Relaxed structures from a DFT study of Ti on Hf's site near the interface of amorphous HfO2 on amorphous SiO2

They can include metastable forms and reference structures, such as a clean host or a free molecule. Learned potentials proposed many of the starting structures, and made any amorphous part.

A periodic cell (Hf39O150Si35Ti, charge -3, net moment 1 μB), relaxed in r2SCAN:
225
Lattice="11 0 0 0 11 0 0 0 24.3671" pbc="T T T"
O 7.021 3.708 0.027
Hf 8.05 7.342 0.145
O 5.323 10.068 0.09
Si 7.969 2.387 0.182
Ti 3.321 10.775 0.198
O 1.137 3.342 0.55
O 0.763 8.76 0.501
O 7.002 1.275 0.916
Hf 4.342 7.679 0.895
O 9.287 2.815 1.058
O 1.602 0.385 1.161
Hf 10.604 4.639 1.153
O 6.3 7.931 1.252
Hf 10.873 10.444 1.307
O 9.033 8.687 1.386
O 8.704 5.808 1.469
Hf 7.252 10.048 1.461
O 9.024 0.146 1.925
O 4.011 0.885 1.906
Hf 2.295 2.11 1.973
O 3.226 9.11 2.014
O 0.661 5.92 2.256
O 3.493 6.648 2.449
O 4.248 3.405 2.525
Hf 5.658 1.934 2.675
O 0.155 1.427 2.938
O 0.232 9.178 2.949
O 5.835 10.753 2.913
O 7.382 3.039 2.96
Hf 9.237 1.875 3.063
Hf 1.733 7.712 3.148
O 9.845 4.141 3.214
Hf 7.928 4.982 3.216
O 7.577 9.145 3.298
O 1.565 3.497 3.363
Hf 9.394 8.316 3.376
Hf 3.709 10.457 3.436
Hf 4.042 5.085 3.665
O 6.016 5.522 3.666
O 2.54 1 3.897
O 8.178 0.6 4.325
Hf 0.437 5.035 4.281
O 8.396 6.688 4.319
O 10.96 7.146 4.379
O 5.398 1.673 4.63
O 2.237 5.991 4.575
O 2.682 8.759 4.558
Hf 6.662 10.103 4.818
Hf 1.123 1.997 4.912
O 10 2.318 5.148
O 4.666 10.159 5.172
O 3.892 3.881 5.328
O 9.314 9.129 5.286
O 7.69 4.439 5.449
O 6.158 8.172 5.405
O 4.502 6.282 5.59
O 0.305 0.175 5.655
Hf 6.562 6.237 5.689
O 1.278 3.884 5.79
Hf 9.221 0.341 6.029
O 10.218 5.321 5.997
Hf 4.106 8.357 6.102
Hf 9.854 7.323 6.163
Hf 4.468 2.185 6.314
Hf 9.148 3.626 6.545
O 2.432 1.638 6.589
Hf 2.757 5.152 6.566
O 7.315 10.659 6.655
O 8.083 6.824 7.048
O 8.407 1.846 7.116
O 0.449 8.061 7.141
Hf 0.863 10.1 7.194
O 3.134 7.017 7.436
O 2.787 9.686 7.358
O 4.908 0.577 7.505
O 5.919 2.92 7.579
O 9.815 10.32 7.738
O 5.115 8.723 7.829
O 3.42 3.693 7.95
O 0.04 3.05 8.01
O 1.249 5.51 8.033
O 5.853 5.763 8.05
Hf 6.793 1.004 8.162
Hf 1.867 2.212 8.468
O 8.832 4.253 8.465
O 0.877 0.458 8.676
Hf 1.662 7.423 8.783
Hf 7.788 6.022 8.906
Hf 4.144 10.238 8.944
Hf 5.119 4.027 9.216
Hf 10.842 4.626 9.234
O 9.779 6.48 9.307
Hf 4.918 7.415 9.355
O 3.329 1.232 9.514
O 6.261 10.528 9.512
O 8.482 1.169 9.621
O 0.399 8.937 9.618
O 3.155 8.451 9.683
Hf 10.084 10.782 9.706
O 6.964 7.568 9.838
O 3.812 5.774 9.929
O 5.969 2.212 10.047
O 6.893 4.623 10.179
O 1.41 3.532 10.28
O 1.071 6.27 10.509
Hf 7.978 2.899 10.573
O 9.026 9.266 10.658
O 9.851 3.68 10.903
Hf 10.383 7.679 10.9
Hf 6.983 9.339 10.927
O 3.998 3.626 11.017
O 10.84 0.866 11.147
Hf 4.218 1.649 11.336
O 4.048 10.532 11.264
Hf 2.613 5.071 11.407
O 5.136 8.196 11.454
Hf 0.297 2.59 11.849
O 8.998 6.625 11.985
O 7.276 10.842 12.186
O 2.388 1.818 12.328
Si 4.219 9.265 12.251
O 7.84 2.39 12.44
O 0.341 7.939 12.595
O 5.402 1.568 12.919
Si 6.957 1.157 13.043
O 1.032 4.327 12.964
O 3.481 5.906 13.005
O 2.905 8.726 13.027
O 7.281 8.219 13.059
Si 8.406 7.072 13.387
O 5.184 9.733 13.51
Si 1.851 1.427 13.83
O 0.332 1.932 13.768
Si 0.064 7.608 14.134
O 1.925 10.863 14.09
O 7.718 5.878 14.241
Si 6.168 8.664 14.195
O 9.638 4.143 14.281
Si 0.243 4.545 14.396
Si 4.317 6.04 14.363
O 9.47 7.805 14.381
Si 2.297 9.351 14.398
O 5.362 7.295 14.467
O 7.372 0.906 14.601
O 5.072 4.612 14.607
O 0.424 6.129 14.634
O 2.802 2.179 14.888
O 0.99 8.617 14.984
Si 8.42 4.755 15.175
O 7.024 9.38 15.381
O 3.397 9.303 15.584
O 3.443 6.272 15.735
O 7.225 3.815 15.786
O 0.706 3.887 15.806
Si 7.631 10.863 15.78
Si 5.604 3.92 15.974
O 9.195 10.946 16.243
O 4.943 2.466 16.292
Si 3.389 2.017 16.377
O 9.181 5.412 16.444
O 3.091 0.533 16.914
O 0.298 1.451 16.873
O 6.857 0.298 17.134
Si 0.886 2.969 17.112
Si 3.363 9.96 17.051
O 5.058 4.839 17.219
Si 4.174 6.214 17.186
O 2.491 2.941 17.368
O 5.269 7.378 17.443
Si 9.978 0.691 17.459
O 4.776 9.867 17.739
Si 8.929 5.75 17.993
O 2.357 9.111 17.984
O 7.568 6.542 18.126
O 9.13 1.869 18.218
O 3.059 6.493 18.327
Si 6.174 10.378 18.254
O 0.154 3.507 18.465
O 10.145 6.641 18.541
Si 6.413 7.519 18.581
O 7.012 9.025 18.567
O 10.304 10.608 18.615
O 8.72 4.391 18.831
Si 2.595 7.896 19.044
Si 9.686 3.136 19.079
O 5.94 0.216 19.591
O 1.214 7.614 19.755
Si 10.668 7.274 19.931
O 5.89 7.09 20.05
O 3.669 8.391 20.156
Si 9.877 10.262 20.153
O 9.905 8.655 20.292
O 8.374 10.748 20.487
O 9.671 2.859 20.681
Si 6.978 0.5 20.785
O 7.194 2.09 20.798
O 10.89 0.042 21.131
O 10.475 6.185 21.109
Si 4.729 7.579 21.09
Si 8.347 2.854 21.634
O 3.924 6.321 21.694
O 7.799 4.329 21.959
O 6.303 0.023 22.157
O 5.439 8.543 22.18
Si 0.483 0.355 22.618
O 1.114 1.876 22.608
O 5.19 4.261 22.61
O 1.056 7.502 22.627
Si 10.679 6.611 22.68
O 2.564 4.209 22.767
O 1.693 10.235 22.818
Si 3.877 5.191 22.882
O 8.524 2.053 23.038
Si 6.678 4.652 23.106
O 9.43 7.483 23.128
Si 6.109 9.72 23.087
O 6.794 6.187 23.476
Si 1.631 8.72 23.528
Si 2 2.885 23.552
O 10.746 5.346 23.689
O 10.439 0.085 23.789
O 3.21 8.56 23.815
O 7.533 9.309 23.756
O 3.158 2.061 24.289
O 4.004 5.95 24.288

A periodic cell (Hf39O150Si35Ti), relaxed in r2SCAN:
225
Lattice="11 0 0 0 11 0 0 0 24.3671" pbc="T T T"
O 7.008 3.637 0.1
Si 7.993 2.344 0.201
Hf 7.899 7.357 0.225
Ti 3.411 10.927 0.379
O 1.141 3.308 0.549
Hf 4.327 7.443 0.826
O 7.026 1.22 0.934
O 1.048 8.617 0.926
O 9.293 2.789 1.106
Hf 10.538 4.62 1.144
O 6.19 8.057 1.246
O 1.751 0.262 1.356
O 8.997 8.7 1.421
O 8.642 5.855 1.543
Hf 7.318 10.123 1.539
Hf 10.908 10.478 1.531
O 3.632 9.399 1.646
O 4.065 0.936 1.836
O 9.041 0.156 2.015
Hf 2.295 2.173 2.041
O 0.628 5.849 2.262
O 3.388 6.728 2.434
O 4.151 3.38 2.56
Hf 5.673 1.977 2.758
O 0.157 1.33 2.896
O 5.838 10.828 2.938
O 7.381 3.022 2.988
Hf 9.239 1.901 3.136
Hf 1.508 7.649 3.053
O 0.103 9.205 3.12
O 9.799 4.129 3.231
Hf 7.881 4.982 3.265
O 1.487 3.451 3.39
Hf 9.277 8.282 3.431
O 7.502 9.145 3.353
Hf 3.7 10.422 3.411
O 5.96 5.516 3.637
Hf 3.982 5.131 3.677
O 2.604 1.045 3.883
Hf 0.39 4.978 4.326
O 10.875 7.08 4.35
O 2.732 8.757 4.28
O 8.155 0.604 4.365
O 8.31 6.677 4.388
O 2.174 5.973 4.574
O 5.424 1.704 4.687
Hf 6.615 10.129 4.872
Hf 1.147 1.949 4.975
O 10.011 2.31 5.155
O 4.616 10.177 5.168
O 3.879 3.886 5.308
O 9.267 9.091 5.339
O 7.635 4.426 5.471
O 6.109 8.184 5.453
O 4.455 6.295 5.551
O 0.291 0.149 5.684
Hf 6.525 6.235 5.739
O 1.272 3.85 5.812
O 10.183 5.285 6.026
Hf 9.2 0.311 6.064
Hf 4.074 8.37 6.084
Hf 9.824 7.289 6.205
Hf 4.451 2.214 6.351
O 2.429 1.629 6.606
Hf 9.095 3.598 6.578
Hf 2.74 5.144 6.568
O 7.29 10.635 6.704
O 8.379 1.813 7.138
O 8.053 6.812 7.076
O 0.463 8.017 7.111
Hf 0.812 10.06 7.239
O 2.766 9.709 7.303
O 3.129 7.018 7.42
O 4.888 0.55 7.513
O 5.925 2.88 7.6
O 5.059 8.726 7.848
O 9.793 10.309 7.765
O 3.428 3.676 7.923
O 10.998 3.031 8
O 1.256 5.482 8.029
O 5.841 5.767 8.027
Hf 6.769 0.971 8.222
Hf 1.829 2.232 8.493
O 8.796 4.228 8.485
O 0.891 0.449 8.693
Hf 1.667 7.392 8.781
Hf 7.802 6.029 8.946
Hf 4.019 10.328 8.918
Hf 5.114 3.999 9.232
Hf 10.824 4.609 9.234
O 9.797 6.478 9.255
Hf 4.9 7.362 9.304
O 3.335 1.258 9.492
O 8.435 1.115 9.637
O 3.183 8.477 9.635
O 0.427 8.928 9.558
O 6.082 10.424 9.569
Hf 10.083 10.793 9.733
O 6.929 7.586 9.793
O 3.808 5.768 9.893
O 5.972 2.189 10.047
O 6.869 4.625 10.181
O 1.396 3.516 10.261
O 1.082 6.263 10.5
Hf 7.981 2.908 10.564
O 9.058 9.244 10.636
O 9.851 3.683 10.891
Hf 10.427 7.67 10.891
O 4 3.619 10.998
Hf 7.048 9.336 10.978
O 10.835 0.883 11.146
O 5.117 8.307 11.276
O 3.894 10.562 11.263
Hf 4.215 1.642 11.382
Hf 2.602 5.047 11.43
Hf 0.288 2.596 11.893
O 9.03 6.606 11.918
O 7.358 10.881 12.125
Si 4.196 9.286 12.207
O 2.391 1.871 12.334
O 7.86 2.429 12.427
O 0.374 7.982 12.562
O 5.451 1.535 12.906
O 1.053 4.343 12.949
O 7.287 8.178 12.947
Si 7.022 1.167 13.032
O 3.502 5.896 12.969
O 2.969 8.676 13.062
Si 8.436 7.05 13.329
O 5.257 9.723 13.394
Si 1.879 1.426 13.844
O 0.347 1.896 13.774
O 2.043 10.859 14.031
Si 0.089 7.657 14.109
Si 6.2 8.64 14.127
O 9.672 4.164 14.248
O 7.745 5.874 14.189
Si 4.333 6.03 14.341
O 9.483 7.829 14.301
Si 0.266 4.591 14.396
O 5.381 7.289 14.388
Si 2.362 9.351 14.423
O 7.517 0.868 14.544
O 5.075 4.6 14.577
O 0.451 6.175 14.594
O 2.813 2.19 14.897
O 1.009 8.665 14.963
Si 8.432 4.75 15.145
O 7.11 9.328 15.273
O 3.441 9.308 15.63
O 7.235 3.802 15.729
O 3.47 6.295 15.706
Si 7.679 10.813 15.737
O 0.741 3.932 15.791
Si 5.616 3.919 15.954
O 4.946 2.476 16.295
Si 3.394 2.02 16.395
O 9.172 5.409 16.421
O 9.187 10.886 16.36
O 0.274 1.499 16.822
O 6.72 0.231 16.95
O 3.081 0.53 16.913
Si 0.888 3 17.098
Si 3.346 9.961 17.112
O 5.099 4.869 17.184
Si 4.203 6.236 17.161
O 2.488 2.948 17.372
O 5.294 7.413 17.407
Si 10.03 0.694 17.501
O 4.695 9.894 17.936
Si 8.928 5.729 17.979
O 2.324 9.082 18.008
O 7.615 6.598 18.124
Si 6.165 10.407 18.203
O 9.153 1.834 18.286
O 3.088 6.489 18.307
O 0.141 3.534 18.443
O 10.19 6.546 18.542
Si 6.427 7.542 18.563
O 6.998 9.065 18.573
O 10.533 10.681 18.668
O 8.682 4.367 18.807
Si 9.692 3.149 19.088
Si 2.587 7.859 19.056
O 6.148 0.417 19.428
O 1.226 7.538 19.803
Si 10.667 7.237 19.914
O 5.883 7.061 20.014
O 3.638 8.317 20.211
O 9.887 8.631 20.183
Si 10.029 10.235 20.152
O 8.59 10.895 20.447
Si 7.155 0.592 20.651
O 9.742 2.941 20.712
O 7.281 2.178 20.843
Si 4.73 7.492 21.081
O 10.42 6.229 21.16
O 0.073 10.745 21.29
Si 8.436 2.914 21.687
O 3.986 6.214 21.741
O 6.444 10.945 21.922
O 7.885 4.374 22.109
O 5.47 8.448 22.181
O 5.243 4.127 22.593
O 1.042 1.759 22.674
O 2.591 4.048 22.723
Si 10.46 6.705 22.711
Si 0.551 0.195 22.763
O 0.713 7.752 22.797
Si 3.913 5.03 22.869
Si 6.046 9.774 22.909
O 8.607 2.056 23.076
O 9.119 7.482 23.083
Si 6.673 4.593 23.184
O 1.864 10.214 23.226
Si 1.952 2.797 23.535
O 6.646 6.11 23.674
O 10.624 5.459 23.754
O 3.162 8.123 23.752
Si 1.648 8.607 23.772
O 4.882 10.423 23.846
O 7.3 9.451 23.893
O 10.526 10.893 23.952
O 3.088 1.892 24.262
O 3.997 5.641 24.356

A periodic cell (Hf39O150Si35Ti, charge -1, net moment 1 μB), relaxed in r2SCAN:
225
Lattice="11 0 0 0 11 0 0 0 24.3671" pbc="T T T"
Ti 3.361 0.092 0.02
O 6.986 3.712 0.045
Hf 7.949 7.417 0.147
Si 7.994 2.432 0.18
O 0.591 8.934 0.478
O 1.131 3.413 0.555
O 7.065 1.3 0.946
Hf 4.192 7.625 1.032
O 9.287 2.89 1.072
Hf 10.58 4.751 1.194
O 6.107 8.091 1.238
O 1.909 0.232 1.348
O 8.903 8.697 1.441
O 8.653 5.886 1.49
Hf 7.317 10.134 1.514
Hf 10.963 10.581 1.463
O 4.111 1.048 1.73
O 9.066 0.17 1.991
Hf 2.329 2.242 1.979
O 0.613 5.971 2.35
O 3.126 8.924 2.406
O 3.362 6.532 2.522
O 4.218 3.403 2.555
Hf 5.711 1.992 2.701
O 0.204 1.446 2.78
O 5.811 10.816 2.824
O 7.394 3.072 2.973
O 0.189 9.143 2.991
Hf 9.253 1.94 3.076
O 9.807 4.191 3.226
Hf 7.888 5.029 3.218
Hf 3.706 10.62 3.19
O 1.552 3.548 3.372
Hf 1.677 7.704 3.416
Hf 9.343 8.303 3.412
O 7.552 9.234 3.389
O 5.97 5.541 3.635
Hf 4.005 5.075 3.739
O 2.618 1.156 3.829
O 8.142 0.661 4.32
Hf 0.383 5.016 4.361
O 8.297 6.714 4.358
O 10.846 7.084 4.452
O 5.424 1.558 4.649
O 2.186 5.965 4.696
Hf 6.519 10.201 4.815
Hf 1.163 2.018 4.922
O 4.468 10.05 4.947
O 10.016 2.365 5.085
O 2.183 8.715 5.084
O 9.404 9.101 5.305
O 3.91 3.839 5.366
O 7.614 4.442 5.444
O 0.287 0.204 5.455
O 6.11 8.244 5.452
O 4.478 6.3 5.585
Hf 6.538 6.298 5.677
O 1.274 3.859 5.832
Hf 9.233 0.282 5.982
O 10.161 5.274 6.073
Hf 9.807 7.29 6.25
Hf 4.061 8.366 6.16
Hf 4.465 2.142 6.342
O 2.449 1.593 6.539
Hf 9.046 3.581 6.519
Hf 2.762 5.101 6.64
O 7.313 10.598 6.632
Hf 0.985 9.875 6.753
O 8.421 1.759 7.095
O 8.019 6.793 7.085
O 0.45 7.935 7.206
O 2.843 9.665 7.396
O 4.907 0.467 7.483
O 3.185 6.958 7.521
O 5.952 2.804 7.588
O 9.936 10.183 7.582
O 3.43 3.582 7.948
O 5.096 8.676 7.893
O 0.026 2.947 8.001
O 1.272 5.456 8.06
O 5.814 5.691 8.087
Hf 6.813 0.895 8.182
O 1.001 0.23 8.362
Hf 1.797 2.057 8.462
O 8.802 4.158 8.45
Hf 1.685 7.372 8.843
Hf 7.783 5.94 8.941
Hf 4.042 10.284 8.966
Hf 5.118 3.928 9.224
Hf 10.842 4.541 9.198
O 9.772 6.395 9.291
Hf 4.904 7.298 9.327
O 3.341 1.197 9.502
Hf 10.268 10.617 9.517
O 8.468 1.004 9.574
O 6.13 10.373 9.554
O 3.208 8.444 9.701
O 0.452 8.854 9.69
O 6.942 7.497 9.824
O 3.792 5.722 9.931
O 5.978 2.106 10.034
O 1.424 3.495 10.25
O 6.896 4.52 10.174
Hf 8.014 2.789 10.496
O 1.077 6.222 10.533
O 9.085 9.199 10.565
O 0.074 0.92 10.747
O 9.858 3.613 10.854
Hf 10.393 7.586 10.921
Hf 7.101 9.293 10.939
O 4.028 3.575 11.009
O 5.162 8.275 11.294
O 3.927 10.53 11.265
Hf 4.246 1.61 11.377
Hf 2.593 4.985 11.421
Hf 0.306 2.521 11.794
O 8.997 6.57 12
Si 4.211 9.244 12.196
O 7.34 10.797 12.159
O 2.412 1.833 12.316
O 7.928 2.322 12.373
O 0.332 7.956 12.59
O 5.48 1.529 12.905
O 0.995 4.261 12.934
Si 7.039 1.12 13.017
O 3.462 5.842 12.994
O 7.282 8.181 13.007
O 2.957 8.622 13.012
Si 8.409 7.044 13.399
O 5.209 9.71 13.423
O 0.299 1.758 13.659
Si 1.85 1.366 13.792
O 2.037 10.804 13.995
Si 0.068 7.613 14.13
Si 6.163 8.639 14.149
O 9.612 4.135 14.273
O 7.706 5.881 14.272
Si 4.307 6.011 14.347
Si 0.214 4.539 14.366
O 5.345 7.277 14.392
O 9.471 7.806 14.373
Si 2.354 9.293 14.371
O 7.499 0.865 14.552
O 5.072 4.595 14.597
O 0.423 6.118 14.582
O 2.737 2.161 14.87
O 1.025 8.603 14.967
Si 8.405 4.742 15.192
O 7.029 9.347 15.325
O 3.445 9.273 15.568
O 3.45 6.27 15.722
O 7.213 3.792 15.789
O 0.692 3.864 15.756
Si 7.642 10.822 15.753
Si 5.59 3.905 15.972
O 4.9 2.461 16.266
O 9.165 10.861 16.34
Si 3.349 2.004 16.353
O 9.172 5.403 16.456
O 0.249 1.457 16.827
O 3.057 0.51 16.865
O 6.748 0.304 17.004
Si 3.339 9.944 17.032
Si 0.852 2.965 17.078
O 5.06 4.839 17.212
Si 4.185 6.219 17.173
O 2.453 2.923 17.35
O 5.284 7.388 17.409
Si 9.981 0.678 17.486
O 4.709 9.868 17.811
O 2.307 9.088 17.932
Si 8.911 5.745 18.006
O 7.582 6.586 18.147
O 9.107 1.841 18.245
Si 6.137 10.419 18.188
O 3.079 6.504 18.322
O 0.11 3.514 18.422
Si 6.42 7.574 18.549
O 7.008 9.086 18.503
O 10.141 6.596 18.586
O 10.431 10.668 18.673
O 8.666 4.377 18.822
Si 2.574 7.902 19.015
Si 9.658 3.139 19.065
O 5.979 0.331 19.486
O 1.21 7.605 19.755
Si 10.664 7.285 19.945
O 5.895 7.196 20.038
O 3.628 8.438 20.135
Si 9.909 10.283 20.166
O 9.901 8.677 20.279
O 8.409 10.816 20.409
Si 7.019 0.576 20.676
O 9.679 2.912 20.683
O 7.21 2.164 20.776
Si 4.707 7.646 21.052
O 10.481 6.266 21.188
O 10.85 10.997 21.273
Si 8.352 2.916 21.63
O 3.927 6.376 21.671
O 6.347 0.048 22.024
O 7.779 4.377 21.995
O 5.348 8.604 22.199
O 1.044 2.03 22.528
O 5.145 4.294 22.649
Si 0.47 0.499 22.676
O 2.525 4.301 22.742
Si 10.668 6.76 22.732
O 1.031 7.701 22.653
Si 3.852 5.263 22.855
O 1.768 10.444 22.941
O 8.537 2.104 23.035
Si 6.045 9.828 23.011
Si 6.644 4.669 23.132
O 9.361 7.565 23.176
Si 1.91 3.009 23.501
O 6.727 6.2 23.54
Si 1.574 8.882 23.611
O 10.799 5.523 23.771
O 7.393 9.41 23.822
O 10.574 0.351 23.981
O 3.115 8.762 24.094
O 3.054 2.087 24.195
O 5.119 10.428 24.191
O 3.908 6.024 24.268

A periodic cell (Hf39O150Si35Ti, charge -3, net moment 1 μB), relaxed in r2SCAN:
225
Lattice="11 0 0 0 11 0 0 0 24.3671" pbc="T T T"
O 7.031 3.752 0.028
Ti 3.544 0.023 0.088
Hf 7.993 7.395 0.144
Si 8.019 2.461 0.187
O 1.152 3.422 0.539
O 0.652 9.012 0.454
O 7.119 1.351 0.985
O 9.325 2.899 1.064
Hf 4.184 7.789 1.086
Hf 10.624 4.722 1.215
O 6.175 8.076 1.234
O 1.996 0.281 1.52
O 8.68 5.852 1.479
O 8.878 8.658 1.461
Hf 7.253 10.102 1.458
Hf 0.04 10.627 1.499
O 4.244 1.222 1.649
Hf 2.488 2.325 1.912
O 9.083 0.129 1.961
O 0.626 5.982 2.359
O 3.385 6.521 2.513
O 2.971 8.841 2.503
O 4.273 3.477 2.611
Hf 5.747 1.99 2.744
O 5.831 10.866 2.806
O 0.148 1.374 2.905
Hf 3.646 10.637 2.94
O 7.403 3.125 2.973
O 0.167 9.129 2.991
Hf 9.218 1.899 3.051
O 9.804 4.199 3.239
Hf 7.908 5.053 3.213
O 1.492 3.558 3.296
Hf 1.627 7.653 3.425
Hf 9.317 8.343 3.415
O 7.522 9.26 3.399
Hf 4.038 5.138 3.749
O 5.997 5.611 3.652
O 2.734 1.281 3.8
O 8.121 0.668 4.305
Hf 0.381 4.978 4.367
O 8.287 6.744 4.386
O 10.793 7.043 4.45
O 5.5 1.523 4.72
O 2.174 5.941 4.714
Hf 1.171 1.979 4.816
O 4.394 9.974 4.806
Hf 6.432 10.238 4.777
O 9.974 2.357 5.093
O 2.073 8.645 5.185
O 9.44 9.113 5.329
O 3.952 3.865 5.398
O 0.284 0.207 5.466
O 7.592 4.457 5.456
O 6.104 8.277 5.475
O 4.459 6.34 5.584
Hf 6.523 6.345 5.65
O 1.29 3.806 5.81
Hf 9.216 0.289 5.96
O 10.163 5.242 6.106
Hf 4.014 8.406 6.113
Hf 9.775 7.263 6.229
Hf 4.449 2.128 6.31
O 2.45 1.563 6.517
Hf 9.014 3.569 6.492
Hf 2.754 5.091 6.627
O 7.289 10.6 6.605
Hf 0.953 9.822 6.709
O 8.396 1.752 7.101
O 7.998 6.774 7.099
O 0.382 7.902 7.253
O 2.806 9.657 7.397
O 4.881 0.44 7.469
O 3.178 6.939 7.544
O 5.923 2.776 7.609
O 9.908 10.202 7.585
O 5.058 8.678 7.886
O 0.015 2.916 8.028
O 3.401 3.576 7.964
Hf 6.797 0.863 8.146
O 1.254 5.434 8.069
O 5.772 5.666 8.113
O 0.995 0.199 8.38
Hf 1.792 2.027 8.392
O 8.781 4.128 8.459
Hf 1.665 7.351 8.838
Hf 7.752 5.906 8.936
Hf 4.004 10.274 8.948
Hf 5.088 3.906 9.215
Hf 10.822 4.516 9.195
O 9.73 6.358 9.339
Hf 4.87 7.288 9.294
O 3.321 1.195 9.502
O 6.106 10.357 9.547
Hf 10.265 10.592 9.507
O 8.434 0.975 9.569
O 3.181 8.439 9.71
O 0.431 8.835 9.717
O 6.913 7.473 9.82
O 3.756 5.723 9.95
O 5.948 2.088 10.058
O 6.873 4.493 10.179
O 1.401 3.493 10.274
Hf 7.998 2.765 10.467
O 1.054 6.217 10.545
O 9.057 9.169 10.558
O 0.01 0.883 10.799
O 9.835 3.594 10.863
Hf 10.369 7.566 10.922
Hf 7.075 9.278 10.909
O 4.007 3.568 11.021
O 5.146 8.263 11.301
O 3.908 10.525 11.269
Hf 4.242 1.602 11.358
Hf 2.569 4.976 11.412
Hf 0.288 2.506 11.782
O 8.995 6.552 12.051
Si 4.193 9.236 12.188
O 7.308 10.76 12.17
O 2.397 1.817 12.316
O 7.913 2.292 12.355
O 0.308 7.959 12.602
O 5.461 1.512 12.913
O 0.97 4.257 12.944
Si 7.021 1.101 13.003
O 3.441 5.826 13.01
O 7.263 8.17 13.025
O 2.932 8.621 13.006
Si 8.396 7.049 13.431
O 5.176 9.7 13.434
O 0.288 1.772 13.674
Si 1.835 1.367 13.787
O 2.001 10.803 14.014
Si 0.047 7.611 14.135
Si 6.141 8.638 14.151
O 9.591 4.123 14.296
O 7.699 5.895 14.326
Si 0.195 4.53 14.365
Si 4.292 6.004 14.352
O 5.325 7.274 14.406
O 9.455 7.823 14.403
Si 2.331 9.29 14.363
O 7.495 0.861 14.546
O 5.074 4.595 14.612
O 0.388 6.112 14.592
O 2.734 2.153 14.867
O 1.015 8.589 14.977
Si 8.405 4.745 15.225
O 7.005 9.354 15.331
O 3.426 9.27 15.558
O 3.438 6.253 15.734
O 7.21 3.798 15.825
O 0.686 3.866 15.759
Si 7.637 10.826 15.75
Si 5.585 3.905 15.987
Si 3.342 2.001 16.349
O 4.894 2.459 16.273
O 9.162 10.861 16.343
O 9.198 5.395 16.48
O 0.246 1.456 16.827
O 3.049 0.509 16.867
O 6.76 0.318 17.013
Si 3.337 9.941 17.019
Si 0.845 2.965 17.078
O 5.048 4.83 17.23
Si 4.179 6.213 17.18
O 2.448 2.921 17.348
O 5.282 7.379 17.401
Si 9.979 0.677 17.492
O 4.724 9.865 17.761
O 2.318 9.089 17.933
Si 8.926 5.756 18.024
O 7.588 6.592 18.115
O 9.108 1.85 18.239
Si 6.137 10.42 18.183
O 3.078 6.504 18.329
O 0.108 3.517 18.421
Si 6.422 7.57 18.539
O 7.004 9.083 18.483
O 10.14 6.615 18.622
O 10.443 10.674 18.678
O 8.668 4.386 18.831
Si 2.595 7.911 19.026
Si 9.655 3.142 19.072
O 5.946 0.318 19.485
O 1.23 7.623 19.76
O 5.911 7.184 20.023
Si 10.689 7.296 19.982
O 3.671 8.452 20.113
Si 9.906 10.303 20.179
O 9.938 8.696 20.309
O 8.378 10.784 20.324
Si 7.013 0.561 20.661
O 7.227 2.145 20.741
O 9.677 2.918 20.682
Si 4.739 7.66 21.056
O 10.538 6.262 21.207
O 10.761 0.086 21.294
Si 8.343 2.908 21.625
O 3.946 6.398 21.656
O 7.742 4.364 21.949
O 6.389 0.042 22.024
O 5.406 8.631 22.16
O 1.073 2.078 22.464
Si 0.511 0.543 22.668
O 5.129 4.334 22.694
O 1.095 7.683 22.683
O 2.527 4.372 22.759
Si 10.745 6.738 22.767
O 1.744 10.431 22.803
Si 3.852 5.338 22.901
O 8.536 2.11 23.029
Si 6.171 9.792 23.014
Si 6.645 4.694 23.12
O 9.439 7.534 23.198
Si 1.933 3.035 23.477
O 6.764 6.23 23.471
Si 1.625 8.94 23.575
O 7.558 9.336 23.718
O 10.852 5.484 23.781
O 10.691 0.459 24.028
O 3.178 8.822 24.013
O 3.061 2.115 24.153
O 3.923 6.154 24.27
O 5.434 10.359 24.313
